Relaxed structures: amorphous SiO2/HfO2 with an oxide layer of 50% Lu and 50% Zr

Each slab has the added oxide between SiO2 below and HfO2 above. Learned potentials melted, quenched and relaxed it. DFT then relaxed only its middle, for up to 12 steps.

A slab (Hf24Lu4O110Si24Zr4), relaxed in r2SCAN:
166
Lattice="10.5 0 0 0 10.5 0 0 0 29" pbc="T T F"
O 3.696 0.195 5.161
O 1.957 2.213 5.199
O 0.95 10.071 5.248
O 6.264 9.827 5.361
O 7.103 7.134 5.534
O 8.821 9.131 5.544
Si 2.177 0.62 5.621
O 6.562 4.452 5.629
O 9.173 5.46 5.625
O 1.336 4.87 5.715
O 0.394 7.495 5.876
Si 5.102 0.3 6.017
O 3.919 3.954 5.973
Si 7.304 8.705 5.989
Si 10.387 9.056 6.032
O 5.554 1.892 6.137
Si 2.313 3.588 6.065
Si 7.601 5.665 6.071
Si 0.138 5.901 6.226
Si 5.445 3.518 6.431
O 2.238 0.575 7.229
O 4.855 10.169 7.502
O 2.057 3.175 7.612
O 6.982 8.707 7.602
O 10.259 9.547 7.574
O 7.612 5.646 7.694
O 0.058 5.784 7.84
O 5.776 3.847 8.021
Si 1.889 1.726 8.297
O 4.657 7.613 8.407
Si 5.565 8.991 8.367
O 0.335 1.472 8.693
Si 6.919 4.729 8.825
O 2.545 6.067 8.873
Si 10.296 10.442 8.903
O 8.74 0.571 9.199
Si 0.96 5.795 9.186
O 7.993 3.486 9.268
O 2.821 1.375 9.543
Si 3.521 7.23 9.467
O 2.569 8.515 9.757
Si 8.106 1.948 9.898
O 5.702 9.541 9.883
O 6.549 1.56 10.137
O 0.858 4.475 10.124
O 6.397 5.512 10.1
O 0.417 7.033 10.09
O 0.256 9.652 10.208
Si 1.181 8.375 10.578
O 4.25 6.838 10.841
Si 5.853 0.324 10.908
Si 2.951 1.419 11.154
O 8.93 2.038 11.309
Si 5.61 6.117 11.389
O 4.434 0.887 11.479
O 2.6 2.971 11.479
Si 1.39 4.026 11.594
O 1.906 0.573 12.028
O 6.576 7.08 12.199
O 1.413 8.346 12.153
O 6.744 10.351 12.152
O 4.977 4.915 12.297
O 2.18 5.247 12.379
O 0.134 3.595 12.506
Si 9.383 2.556 12.764
Lu 7.617 8.698 12.877
Si 3.663 5.014 13.232
O 9.747 8.745 13.418
Zr 0.874 10.09 13.407
O 10.081 1.348 13.687
O 8.21 3.113 13.692
Lu 1.64 6.996 13.857
O 3.524 3.639 14.044
O 3.534 6.274 14.193
O 9.966 6.177 14.293
O 2.138 9.016 14.504
O 7.687 8.952 15.02
Lu 6.82 2.837 15.296
O 1.929 1.194 15.369
O 6.537 4.883 15.397
Zr 9.643 8.185 15.396
O 10.425 10.04 15.512
Hf 2.92 2.907 15.729
O 0.883 3.601 15.73
Zr 10.345 1.535 15.824
O 5.38 9.963 15.762
Zr 9.983 5.023 15.871
O 4.756 2.112 16.029
Lu 3.333 10.002 15.981
O 7.736 0.845 16.091
O 0.836 6.928 16.082
Si 6.911 9.877 16.146
Si 6.613 6.194 16.241
O 5.352 7.185 16.225
O 8.208 6.721 16.256
O 8.908 3.139 16.444
O 2.954 8.518 17.615
O 7.148 8.979 17.565
O 3.232 3.44 17.663
O 9.948 8.448 17.733
O 3.245 0.641 17.829
O 9.948 0.965 17.809
O 6.473 3.286 17.787
O 9.996 5.733 17.908
O 2.934 6.005 17.979
O 6.584 6.054 17.958
Hf 8.114 1.941 18.107
Hf 1.271 7.246 18.099
Hf 4.557 7.195 18.084
O 6.406 0.829 18.173
Hf 4.733 2.055 18.194
Hf 8.375 7.324 18.385
O 4.875 8.739 19.337
O 8.395 3.474 19.434
Hf 2.943 4.523 19.406
Hf 6.498 4.572 19.444
Hf 2.966 9.983 19.418
Hf 10.127 10.058 19.39
O 1.226 3.492 19.458
O 1.25 8.735 19.481
Hf 6.56 9.879 19.502
Hf 10.128 4.545 19.577
O 4.761 3.466 19.715
O 4.821 5.998 19.813
O 8.309 8.73 19.788
O 1.28 0.652 19.945
O 8.326 0.77 19.864
O 1.209 6.047 19.881
O 8.254 5.992 19.927
O 4.685 0.738 19.96
O 6.527 4.85 21.562
O 10.022 4.849 21.564
O 3.025 4.851 21.565
O 3.017 10.1 21.565
O 6.522 10.1 21.565
O 10.021 10.099 21.566
O 3.026 2.127 21.765
O 6.528 2.128 21.762
O 10.025 2.128 21.763
O 3.025 7.379 21.759
O 6.524 7.378 21.757
O 10.025 7.377 21.759
Hf 4.777 1.017 22.049
Hf 1.275 6.266 22.047
Hf 4.774 6.266 22.045
Hf 8.274 6.266 22.044
Hf 1.274 1.016 22.051
Hf 8.275 1.015 22.051
Hf 6.528 3.605 23.149
Hf 3.023 8.853 23.15
Hf 6.523 8.85 23.148
Hf 10.023 8.852 23.149
Hf 3.026 3.601 23.151
Hf 10.025 3.601 23.151
O 1.276 4.897 23.52
O 4.777 4.898 23.519
O 8.275 4.901 23.522
O 1.272 10.147 23.523
O 4.771 10.148 23.521
O 8.273 10.148 23.526
O 1.274 2.455 23.579
O 4.778 2.458 23.576
O 8.276 2.458 23.576
O 1.274 7.706 23.572
O 4.774 7.706 23.573
O 8.272 7.707 23.569

A slab (Hf24Lu4O110Si24Zr4), relaxed in r2SCAN:
166
Lattice="10.5 0 0 0 10.5 0 0 0 29" pbc="T T F"
O 6.327 1.685 5.236
O 8.274 3.358 5.154
O 5.627 4.313 5.47
O 10.084 5.055 5.564
O 4.597 10.316 5.596
O 1.891 0.118 5.694
Si 6.782 3.162 5.726
O 0.167 2.249 5.869
Si 9.652 3.538 6.01
O 1.067 7.062 6.016
O 9.02 7.674 6.036
O 9.786 10.264 5.995
O 7.184 9.766 6.098
Si 5.993 0.391 6.163
O 3.271 8.268 6.236
O 3.303 5.57 6.311
Si 3.222 9.884 6.316
Si 0.534 0.724 6.398
Si 10.114 6.482 6.374
Si 8.67 9.215 6.526
Si 4.653 4.762 6.735
Si 2.508 6.942 6.728
O 6.888 3.154 7.354
O 4.352 3.371 7.572
O 9.363 3.619 7.593
O 5.704 0.952 7.687
O 5.41 5.811 7.701
O 3.261 10.345 7.868
O 0.81 0.624 8.027
O 9.987 6.098 7.966
O 8.748 9.251 8.148
Si 5.638 2.513 8.161
O 2.224 7.022 8.32
Si 9.175 4.836 8.632
O 6.569 7.898 8.646
Si 2.168 0.381 8.917
O 7.698 5.417 8.896
Si 6.348 6.304 8.901
Si 7.69 8.929 9.297
O 2.612 1.854 9.552
O 2.813 4.66 9.589
O 5.11 2.735 9.702
Si 2.118 6.17 9.788
O 6.831 10.198 9.827
O 9.697 4.162 9.989
O 1.978 9.712 10.002
Si 3.421 3.183 10.061
O 4.565 9.128 10.354
O 6.036 6.183 10.506
O 8.593 8.532 10.601
O 0.73 5.987 10.669
O 2.894 7.226 10.744
Si 3.066 8.822 10.833
Si 5.8 9.884 11.05
O 6.967 3.863 11.23
Si 10.039 5.024 11.32
O 3.704 3.295 11.645
Si 7.015 5.428 11.616
O 5.314 0.741 11.735
O 8.624 5.816 11.709
Zr 5.599 2.672 11.965
O 6.591 8.926 12.143
Si 8.252 9.122 12.096
O 8.315 0.267 12.249
O 2.932 9.382 12.325
O 0.01 4.085 12.549
O 1.824 1.379 13.044
O 6.209 5.604 13.029
O 9.219 8.46 13.196
Si 2.528 10.483 13.412
O 6.865 2.319 13.485
Si 7.904 1.1 13.597
Zr 0.548 2.715 13.959
O 2.04 7.053 14.294
O 1.394 9.748 14.333
O 9.296 1.462 14.35
Hf 0.341 7.943 14.366
O 3.812 0.11 14.463
Si 5.831 6.034 14.579
O 7.227 0.045 14.672
O 5.735 7.668 14.669
O 1.949 3.559 14.915
O 4.474 5.418 15.155
O 10.228 6.207 15.191
Hf 5.543 9.478 15.26
O 7.127 5.518 15.452
Lu 2.425 5.484 15.555
O 10.05 3.532 15.889
Lu 8.987 10.465 16.119
Zr 8.92 5.228 16.162
O 10.457 8.724 16.188
Lu 2.292 10.392 16.21
O 0.436 1.045 16.287
O 6.892 9.295 16.803
O 4.211 9.414 16.759
Hf 0.383 2.548 17.499
O 8.697 1.497 17.741
O 1.883 6.686 17.652
O 2.406 1.45 17.79
O 8.988 6.738 17.759
O 2.043 3.972 17.894
O 5.494 1.554 18.027
O 8.725 4.135 18.006
O 5.491 4.093 18.12
O 5.565 7.039 18.072
O 1.854 9.353 18.076
Lu 3.623 7.953 18.21
Hf 0.243 8.077 18.181
O 9.082 9.373 18.193
Zr 7.337 8.003 18.272
Hf 3.811 2.817 18.442
Hf 7.161 2.789 18.472
O 0.28 1.392 19.33
Hf 1.896 5.36 19.456
Hf 5.487 5.559 19.545
Hf 2.006 0.25 19.565
Hf 5.463 0.256 19.622
Hf 9.07 0.319 19.558
Hf 9.044 5.402 19.58
O 0.227 6.64 19.65
O 3.636 6.459 19.739
O 7.329 6.542 19.81
O 3.747 1.412 19.928
O 7.261 1.366 19.904
O 7.016 9.311 19.866
O 3.842 9.38 19.883
O 3.668 4.03 20.017
O 0.209 4.128 19.991
O 0.267 9.395 20.026
O 7.227 4.04 20.059
O 1.974 5.239 21.664
O 5.475 5.243 21.665
O 8.966 5.243 21.666
O 1.974 10.488 21.659
O 5.475 10.491 21.66
O 8.965 10.492 21.66
O 1.977 2.712 21.854
O 5.479 2.715 21.86
O 8.977 2.716 21.858
O 1.976 7.962 21.856
O 5.477 7.964 21.86
O 8.975 7.965 21.858
Hf 0.227 3.828 22.146
Hf 3.727 3.828 22.146
Hf 7.226 3.833 22.149
Hf 0.227 9.076 22.142
Hf 3.728 9.077 22.143
Hf 7.226 9.082 22.146
Hf 1.977 1.24 23.242
Hf 5.478 1.242 23.246
Hf 8.976 1.243 23.244
Hf 1.977 6.491 23.246
Hf 5.477 6.492 23.25
Hf 8.975 6.493 23.249
O 0.225 5.197 23.617
O 3.727 5.197 23.619
O 7.224 5.199 23.627
O 0.224 10.447 23.612
O 3.726 10.446 23.614
O 7.225 10.448 23.622
O 0.228 2.388 23.671
O 3.726 2.387 23.672
O 7.228 2.389 23.672
O 0.227 7.639 23.672
O 3.726 7.639 23.673
O 7.228 7.641 23.674

A slab (Hf24Lu4O110Si24Zr4), relaxed in r2SCAN:
166
Lattice="10.5 0 0 0 10.5 0 0 0 30" pbc="T T F"
O 10.432 10.447 5.453
O 2.629 0.649 5.554
O 0.204 5.222 5.551
O 7.85 9.579 5.576
O 0.784 2.546 5.731
O 2.8 4.302 5.671
O 8.093 5.905 5.742
O 5.471 4.987 5.783
O 6.049 7.687 5.935
O 9.876 7.841 5.904
Si 1.084 0.961 6.035
O 5.212 10.276 5.95
Si 1.238 4.073 6.132
Si 9.383 9.387 6.146
Si 6.55 6.152 6.249
O 4.524 2.376 6.266
Si 9.622 6.257 6.252
Si 6.425 9.243 6.334
Si 4.026 0.804 6.422
Si 4.257 4.004 6.366
O 1.032 0.646 7.622
O 1.184 4.244 7.744
O 6.723 6.075 7.843
O 9.28 9.691 7.751
O 4.113 4.438 7.923
O 9.85 6.064 7.87
O 6.734 9.429 7.936
O 3.598 0.367 7.956
Si 2.177 0.593 8.744
Si 8.024 10.09 8.7
O 7.815 1.216 8.79
Si 0.467 5.274 8.764
O 5.628 2.714 9.07
Si 4.743 4.045 9.335
Si 6.646 6.279 9.46
O 1.379 6.315 9.633
O 2.019 1.922 9.655
O 2.089 9.802 9.707
Si 6.942 2.091 9.845
O 10.325 4.19 9.791
O 5.684 5.116 10.011
O 8.101 6.088 10.118
O 7.9 9.319 10.091
O 6.03 7.591 10.18
O 7.918 3.232 10.425
O 3.51 3.926 10.386
O 10.226 9.578 10.645
O 3.659 7.085 10.74
Si 2.84 2.568 10.882
Si 9.387 3.643 10.976
Si 2.124 6.711 11.029
O 4.685 9.612 10.97
O 6.435 1.155 11.067
Si 1.249 9.615 11.055
Si 4.893 8.025 11.246
Si 8.864 9.092 11.343
O 3.941 1.55 11.362
Si 5.095 0.493 11.676
O 9.985 2.289 11.68
Si 8.331 6.137 11.75
O 1.613 8.177 11.735
O 9.075 7.592 11.94
O 1.421 0.353 12.07
O 9.3 4.854 12.051
O 1.911 2.889 12.2
O 1.854 5.771 12.28
O 8.385 10.077 12.504
Si 0.73 1.753 12.551
O 7.043 6.019 12.636
O 5.042 7.953 12.886
O 5.112 0.36 13.297
O 4.819 3.852 13.634
Lu 2.519 4.382 13.946
Lu 5.445 5.869 13.944
Lu 1.536 7.355 13.973
O 0.532 1.603 14.115
O 10.453 9.062 14.3
O 3.374 6.293 14.426
Zr 8.529 9.818 14.433
Zr 5.215 2.164 14.686
Zr 4.659 9.231 14.694
O 2.665 9.298 14.671
O 7.237 1.294 14.762
O 0.744 5.493 14.76
O 7.31 8.422 15.004
O 3.132 2.513 15.073
Hf 1.029 0.004 15.35
O 4.805 0.39 15.86
O 9.523 0.363 15.921
O 8.881 3.809 15.851
O 6.05 5.826 15.979
Zr 8.377 1.964 16.289
Hf 10.265 5.064 16.427
O 5.237 3.137 16.498
O 9.363 7.151 16.545
O 5.283 8.54 16.503
Hf 7.091 7.38 16.8
O 0.959 9.066 16.929
O 1.65 1.098 16.974
O 1.385 3.911 17.046
Hf 3.126 2.6 17.072
O 1.173 6.561 17.395
Si 0.096 7.786 17.443
O 6.891 1.217 17.598
Hf 5.653 4.765 17.759
Hf 5.446 10.219 17.807
O 7.581 5.74 18.014
O 3.924 1.093 18.222
O 9.19 2.144 18.165
O 7.273 8.879 18.204
O 3.608 4.312 18.255
Lu 2.277 10.128 18.418
O 5.186 6.564 18.544
O 10.086 5.038 18.663
Hf 1.737 5.085 18.784
O 10.016 8.225 18.886
O 4.067 9.082 18.886
O 6.689 3.742 19.223
Hf 7.46 1.838 19.428
Hf 10.423 1.912 19.705
Hf 8.421 5.066 19.763
O 2.311 6.813 19.832
Hf 8.459 8.917 19.825
O 6.403 0.136 19.991
O 1.181 0.304 20.006
O 8.93 0.386 20.037
O 1.344 3.41 19.951
Hf 4.217 7.407 19.956
O 7.824 7.034 20.444
O 8.832 3.104 20.455
O 5.162 8.621 21.44
O 4.982 5.896 21.466
O 10.365 5.434 21.562
O 10.362 8.702 21.654
O 2.428 8.813 21.731
O 0.034 1.741 21.776
O 5.24 1.847 21.788
O 2.506 5.351 21.79
O 2.445 1.695 21.876
Hf 6.432 0.008 22.024
Hf 1.605 3.559 22.018
Hf 1.399 7.013 22.037
Hf 1.317 0.009 22.101
O 7.7 5.052 22.08
Hf 6.641 6.878 22.207
O 7.676 8.903 22.251
O 7.751 1.419 22.676
Hf 3.915 8.786 23.145
Hf 6.553 3.357 23.166
Hf 9.279 5.237 23.264
Hf 4.035 5.487 23.299
Hf 9.337 8.579 23.302
Hf 3.967 1.6 23.398
Hf 9.512 1.9 23.397
O 0.276 3.563 23.544
O 3.191 3.564 23.468
O 0.085 6.989 23.606
O 2.772 7.104 23.635
O 5.264 7.316 23.581
O 5.21 10.323 23.594
O 8.145 6.929 23.725
O 2.661 10.446 23.707
O 10.184 10.474 23.75
O 8.363 3.509 24.106
O 5.723 4.842 24.086
O 5.493 2.29 24.406

A slab (Hf24Lu4O110Si24Zr4), relaxed in r2SCAN:
166
Lattice="10.5 0 0 0 10.5 0 0 0 29" pbc="T T F"
O 8.019 7.15 5.212
O 6.321 9.27 5.317
O 5.318 6.712 5.463
O 4.869 4.063 5.604
O 8.17 0.663 5.667
O 5.598 1.404 5.839
Si 6.573 7.713 5.79
O 0.346 6.641 5.859
O 3.066 2.214 6.017
Si 6.651 0.181 6.104
O 2.818 5.676 6.11
Si 4.449 5.534 6.204
O 0.367 1.914 6.255
Si 4.62 2.615 6.337
Si 9.285 6.987 6.25
O 8.524 3.012 6.436
Si 9.27 1.555 6.532
O 1.88 10.378 6.582
Si 1.857 1.486 6.814
Si 1.638 6.504 6.861
O 9.398 8.479 6.903
O 8.886 5.684 7.133
O 2.342 7.92 7.181
O 6.735 7.722 7.41
Si 8.494 4.187 7.549
O 6.513 10.289 7.702
O 4.791 5.529 7.8
Si 1.972 9.331 7.816
O 9.37 0.597 7.855
O 4.869 2.918 7.938
O 7.057 4.287 8.249
Si 9.541 9.507 8.159
O 1.124 5.967 8.327
O 2.27 1.735 8.402
Si 6.81 8.898 8.519
O 9.59 3.572 8.577
Si 5.484 4.293 8.594
O 0.569 9.319 8.652
O 3.149 9.835 8.807
O 8.33 9.035 9.132
Si 3.044 0.817 9.51
O 5.782 8.697 9.742
Si 1.482 5.654 9.886
O 4.454 1.44 9.995
Si 9.843 3.443 10.157
O 5.345 3.999 10.165
O 2.982 4.991 10.16
O 10.439 1.929 10.284
O 0.319 4.695 10.463
O 1.49 7.039 10.733
O 2.147 0.762 10.895
Si 5.024 2.581 10.971
O 8.539 3.45 11.14
O 4.028 7.47 11.293
Si 5.173 8.663 11.264
Si 0.831 1.521 11.552
Si 3.782 4.807 11.622
O 6.323 2.173 11.798
O 4.433 9.96 11.829
O 3.852 3.186 11.936
Si 2.555 7.176 11.966
O 8.66 0.938 12.189
Si 7.896 2.345 12.166
O 1.14 2.946 12.225
O 5.197 5.321 12.293
O 6.441 8.367 12.261
O 2.677 5.604 12.576
O 0.574 0.508 12.807
Lu 2.704 10.233 12.945
O 2.15 8.251 13.045
O 7.55 5.888 13.392
O 10.254 5.189 13.745
Si 5.948 5.546 13.704
O 8.163 2.708 13.757
Zr 1.208 3.798 13.968
Hf 9.36 0.915 14.112
Zr 6.938 8.259 14.119
Si 8.922 5.845 14.35
O 2.632 2.201 14.459
O 5.476 6.869 14.512
O 9.036 7.506 14.519
O 7.909 10.074 14.582
O 5.84 4.254 14.656
O 0.166 2.374 15.007
O 2.857 10.177 15.043
O 2.59 4.791 15.204
O 5.578 9.36 15.281
O 0.093 10.152 15.412
Lu 4.195 3.167 15.545
Lu 7.551 3.34 15.766
O 8.553 5.2 15.757
Hf 1.616 1.095 15.956
O 5.878 1.863 15.964
Hf 9.875 8.485 16.106
O 8.534 1.384 16.296
Hf 6.815 0.167 16.384
Hf 3.902 9.206 16.392
O 0.858 7.183 16.589
Zr 2.624 5.788 16.848
O 7.824 8.588 16.75
O 3.035 2.121 17.015
O 4.206 4.628 17.429
O 3.749 7.47 17.453
O 2.338 10.126 17.487
O 4.988 10.314 17.619
O 0.513 1.359 17.864
O 7.912 3.386 17.957
O 1.256 4.949 18.058
O 10.009 8.864 18.209
O 7.58 0.106 18.413
Hf 9.047 1.547 18.354
Hf 3.853 1.26 18.567
O 8.535 6.639 18.676
Lu 0.316 6.896 18.713
Hf 7.773 8.536 18.725
O 5.378 2.377 19.088
Hf 1.077 10.043 19.156
O 5.921 8.115 19.278
Hf 4.613 4.156 19.366
Hf 8.229 4.706 19.378
O 1.967 8.177 19.4
O 2.864 3.005 19.572
Hf 0.986 3.685 19.586
Zr 3.981 7.715 19.561
O 9.647 2.999 19.658
O 9.892 0.357 19.944
O 6.33 5.204 19.899
O 3.28 5.844 19.864
O 2.813 0.288 19.968
O 10.136 5.372 20.03
O 1.116 4.246 21.57
O 4.611 4.247 21.573
O 8.121 4.25 21.572
O 1.111 9.497 21.565
O 4.621 9.498 21.566
O 8.116 9.499 21.565
O 1.12 1.525 21.753
O 4.614 1.526 21.758
O 8.117 1.525 21.758
O 1.117 6.771 21.763
O 4.616 6.774 21.76
O 8.114 6.774 21.761
Hf 2.866 0.408 22.044
Hf 6.366 0.408 22.046
Hf 9.868 0.406 22.045
Hf 2.866 5.655 22.055
Hf 6.365 5.658 22.052
Hf 9.865 5.655 22.055
Hf 1.116 8.241 23.149
Hf 4.617 8.242 23.149
Hf 8.116 8.245 23.15
Hf 1.118 2.99 23.151
Hf 4.615 2.991 23.153
Hf 8.119 2.991 23.151
O 2.862 4.281 23.529
O 6.366 4.284 23.523
O 9.87 4.284 23.529
O 2.863 9.532 23.512
O 6.368 9.537 23.521
O 9.865 9.535 23.52
O 2.866 1.838 23.578
O 6.366 1.844 23.574
O 9.87 1.841 23.572
O 2.868 7.091 23.581
O 6.364 7.095 23.578
O 9.864 7.094 23.578

A slab (Hf24Lu4O110Si24Zr4), relaxed in r2SCAN:
166
Lattice="10.5 0 0 0 10.5 0 0 0 29" pbc="T T F"
O 5.676 0.878 5.032
O 5.989 3.707 5.165
O 4.788 8.552 5.248
O 7.83 5.786 5.44
O 5.156 6.067 5.795
Si 5.959 2.256 5.915
Si 6.423 5.077 5.941
O -0.001 6.681 5.887
O 2.629 6.923 5.927
Si 5.198 10.013 5.852
Si 4.192 7.309 6.154
O 2.158 2.069 6.309
O 1.403 4.589 6.304
Si 8.938 6.659 6.295
O 8.448 8.192 6.288
O 8.978 0.225 6.523
O 7.445 2.252 6.538
O 3.774 10.405 6.521
Si 1.363 6.176 6.627
O 10.113 2.678 6.83
O 6.44 9.789 6.873
O 4.737 2.256 7.015
Si 1.163 3.161 6.991
Si 3.377 1.341 7.105
Si 8.837 1.728 7.135
Si 8.029 9.513 7.081
O 6.666 4.734 7.535
O 8.926 6.031 7.805
O 4.245 7.67 7.752
O 1.363 6.406 8.255
O 6.693 7.176 8.376
O 1.645 3.34 8.546
Si 7.486 5.762 8.489
O 2.813 1.052 8.602
O 8.643 1.626 8.743
O 1.185 9.027 8.743
O 8.263 9.516 8.691
Si 5.213 7.354 8.993
Lu 3.187 9.509 9.21
Si 1.295 7.563 9.37
Si 8.173 0.345 9.634
Si 1.952 2.162 9.698
O 5.272 8.795 9.737
O 4.924 6.031 9.781
O 7.752 5.155 9.946
O 2.802 7.59 10.037
O 6.621 0.563 10.069
O 0.924 1.18 10.494
O 0.385 7.197 10.656
O 4.044 0.128 10.831
Si 5.535 10.097 10.777
O 9.078 0.157 10.934
O 2.677 2.998 10.868
Lu 3.723 6.196 11.433
Si 7.536 5.437 11.535
O 7.36 7.085 11.639
Si 10.495 0.391 11.68
O 0.637 9.425 12.019
O 6.22 4.781 12.142
Si 0.785 7.806 12.137
O 6.213 9.463 12.088
O 0.901 4.356 12.289
Si 2.293 3.512 12.396
O 8.846 4.929 12.358
O 2.329 7.524 12.617
Si 6.414 7.95 12.615
O 3.437 4.577 12.784
O 4.959 7.24 12.812
O 10.225 1.17 13.065
Si 10.242 5.208 13.13
O 10.409 6.852 13.106
O 2.376 2.284 13.456
Lu 5.325 4.72 14.033
O 7.07 8.027 14.068
Zr 3.429 7.838 14.423
O 9.517 9.127 14.503
O 10.389 4.778 14.66
Zr 9.522 0.878 14.996
Si 2.887 2.315 15.016
Si 7.949 8.99 14.986
O 7.641 0.074 15.133
O 4.263 3.136 15.116
O 4.601 9.241 15.07
O 6.726 3.895 15.289
O 4.309 6.238 15.31
O 1.765 8.069 15.372
O 3.11 0.907 15.801
O 1.688 3.002 15.898
O 0.377 0.01 16.178
Zr 10.49 8.422 16.218
O 8.16 8.134 16.346
O 9.349 2.167 16.536
Hf 0.701 4.85 16.518
Zr 5.776 2.981 16.692
O 10.441 6.584 16.942
Hf 4.419 10.037 16.857
O 5.607 1.054 17.245
Lu 1.517 1.417 17.374
Hf 4.367 6.237 17.356
O 2.443 5.234 17.508
O 3.604 8.132 17.513
O 4.785 4.312 17.837
O 7.198 3.498 18.077
O 10.248 4.208 18.144
O 6.294 6.427 18.105
O 6.21 9.211 18.117
O 9.749 8.902 18.183
Hf 7.776 7.901 18.336
O 2.882 10.391 18.281
Hf 8.972 2.614 18.488
O 2.742 2.487 18.924
O 0.115 1.335 18.99
O 8.126 0.953 19.326
O 3.871 6.408 19.402
Hf 2.84 8.127 19.428
Hf 3.03 4.48 19.469
Hf 6.63 4.851 19.481
O 8.389 6.322 19.467
O 1.213 6.829 19.657
Hf 9.89 10.15 19.708
Hf 6.403 10.492 19.671
Hf 10.265 5.536 19.788
Hf 3.238 0.873 19.997
O 5.052 1.365 20.014
O 8.379 3.856 20.197
O 8.05 9.067 20.158
O 4.445 9.26 20.211
O 1.305 9.44 20.221
O 1.201 4.113 20.291
O 4.867 4.054 20.279
O 2.978 5.184 21.845
O 6.476 5.188 21.845
O 9.969 5.189 21.846
O 2.977 10.435 21.846
O 6.477 10.438 21.846
O 9.97 10.44 21.847
O 2.982 2.659 22.037
O 6.482 2.661 22.043
O 9.981 2.663 22.043
O 2.983 7.909 22.038
O 6.483 7.912 22.043
O 9.98 7.913 22.043
Hf 1.232 3.775 22.329
Hf 4.732 3.776 22.329
Hf 8.23 3.779 22.332
Hf 1.232 9.025 22.33
Hf 4.733 9.026 22.331
Hf 8.23 9.029 22.334
Hf 2.982 1.19 23.429
Hf 6.482 1.191 23.432
Hf 9.981 1.192 23.432
Hf 2.982 6.439 23.428
Hf 6.482 6.439 23.431
Hf 9.981 6.442 23.431
O 1.228 5.146 23.797
O 4.731 5.145 23.801
O 8.227 5.149 23.804
O 1.228 10.396 23.799
O 4.732 10.396 23.802
O 8.227 10.399 23.806
O 1.234 2.337 23.856
O 4.73 2.338 23.856
O 8.233 2.341 23.858
O 1.234 7.587 23.855
O 4.731 7.587 23.857
O 8.233 7.59 23.858
